Relaxed structures: In0.5Al0.5As/In0.3125Ga0.6875Sb on In0.875Al0.125As(001)

Each layer is strained to the substrate's lattice, and an alloy is one quasirandom cell.

Bulk In0.3125Ga0.6875Sb, strained in its (001) plane (11 Ga, 5 In and 16 Sb atoms), relaxed in r2SCAN+rVV10:
32
Lattice="8.5334 0 0 0 8.5334 0 0 0 12.8754" pbc="T T T"
In 0.014 4.305 0.798
Ga 4.258 4.313 0.805
In 0.017 8.489 0.804
In 4.253 8.502 0.809
Sb 6.317 4.37 2.423
Sb 2.217 4.268 2.502
Sb 6.405 8.431 2.521
Sb 2.134 0.006 2.6
Ga 2.151 2.159 4.114
In 6.391 2.16 4.091
Ga 2.148 6.379 4.103
Ga 6.385 6.374 4.095
Sb 8.517 6.381 5.637
Sb 0.081 2.145 5.744
Sb 4.282 6.395 5.656
Sb 4.192 2.135 5.762
Ga 4.273 4.299 7.242
Ga 8.526 4.298 7.245
Ga 4.272 8.497 7.239
Ga 8.525 8.497 7.242
Sb 2.136 4.358 8.744
Sb 6.381 0.001 8.827
Sb 6.395 4.266 8.808
Sb 2.146 8.436 8.763
In 2.157 2.143 10.391
Ga 6.371 2.149 10.392
Ga 2.157 6.382 10.374
Ga 6.376 6.386 10.381
Sb 0.015 6.399 11.865
Sb 8.442 2.128 11.983
Sb 4.249 6.323 11.964
Sb 4.35 2.224 12.082

A superlattice of the two layers (12 Al, 24 As, 15 Ga, 21 In and 24 Sb atoms), relaxed in r2SCAN:
96
Lattice="8.5334 0 0 0 8.5334 0 0 0 36.4007" pbc="T T T"
In 8.525 8.494 0.647
Al 0.001 4.305 0.685
Al 4.265 4.301 0.676
Al 4.263 8.495 0.696
As 2.135 4.293 1.966
As 6.396 4.368 2.003
As 6.294 8.436 2.11
As 2.23 8.518 2.07
In 2.172 2.171 3.527
In 6.365 2.167 3.51
Al 6.368 6.37 3.486
In 2.17 6.372 3.568
As 8.406 6.399 4.875
As 8.53 2.132 4.988
As 4.402 6.286 4.992
As 4.274 2.241 5.105
Al 4.305 4.299 6.462
In 8.486 4.302 6.459
In 4.309 8.497 6.462
In 8.485 8.496 6.458
As 2.237 4.383 7.819
As 6.286 4.269 7.946
As 2.129 8.427 7.93
As 6.399 0.004 8.057
In 2.167 2.17 9.289
Al 6.368 2.166 9.299
Al 2.164 6.372 9.277
Al 6.369 6.373 9.29
As 8.531 6.292 10.539
As 4.268 6.402 10.646
As 8.421 2.238 10.653
As 4.383 2.132 10.76
Al 4.302 4.299 12.003
Al 8.492 4.301 11.998
Al 4.301 8.501 12.02
In 8.484 8.497 12.023
As 2.133 4.261 13.217
As 2.242 0.012 13.349
As 6.394 4.386 13.372
As 6.273 8.423 13.502
In 2.178 2.183 14.829
In 2.171 6.359 14.793
In 6.359 2.179 14.856
Al 6.359 6.361 14.876
As 8.462 6.393 16.182
As 0.013 2.135 16.3
As 4.331 6.284 16.323
As 4.256 2.255 16.44
In 0.02 4.302 17.774
Ga 4.256 4.307 17.828
In 0.023 8.492 17.763
In 4.25 8.503 17.786
Sb 6.331 4.344 19.412
Sb 2.209 4.286 19.498
Sb 6.411 8.447 19.484
Sb 2.129 8.523 19.575
Ga 6.39 6.376 21.045
In 6.399 2.149 21.079
Ga 2.149 2.155 21.074
Ga 2.145 6.384 21.094
Sb 4.293 6.395 22.618
Sb 8.51 6.383 22.605
Sb 0.091 2.14 22.714
Sb 4.187 2.131 22.725
Ga 4.275 4.297 24.199
Ga 8.527 4.297 24.203
Ga 4.274 8.495 24.199
Ga 8.526 8.493 24.204
Sb 2.136 4.354 25.697
Sb 2.146 8.43 25.713
Sb 6.385 -0.001 25.778
Sb 6.397 4.266 25.76
In 2.151 2.135 27.338
Ga 6.374 2.146 27.332
Ga 2.156 6.38 27.319
Ga 6.382 6.387 27.327
Sb 0.019 6.397 28.812
Sb 8.436 2.124 28.929
Sb 4.251 6.335 28.892
Sb 4.354 2.214 29.008
In 0.017 4.302 30.616
Ga 4.262 4.313 30.574
In 0.018 8.487 30.625
In 4.258 8.503 30.624
Sb 6.296 4.383 32.206
Sb 2.247 4.258 32.276
Sb 6.404 8.416 32.34
Sb 2.14 0.022 32.408
Ga 2.185 2.176 33.922
In 6.367 2.173 33.86
Ga 2.171 6.369 33.859
Ga 6.358 6.357 33.913
Sb 0.01 6.289 35.359
Sb 0.072 2.24 35.473
Sb 4.25 6.4 35.475
Sb 4.213 2.129 35.589
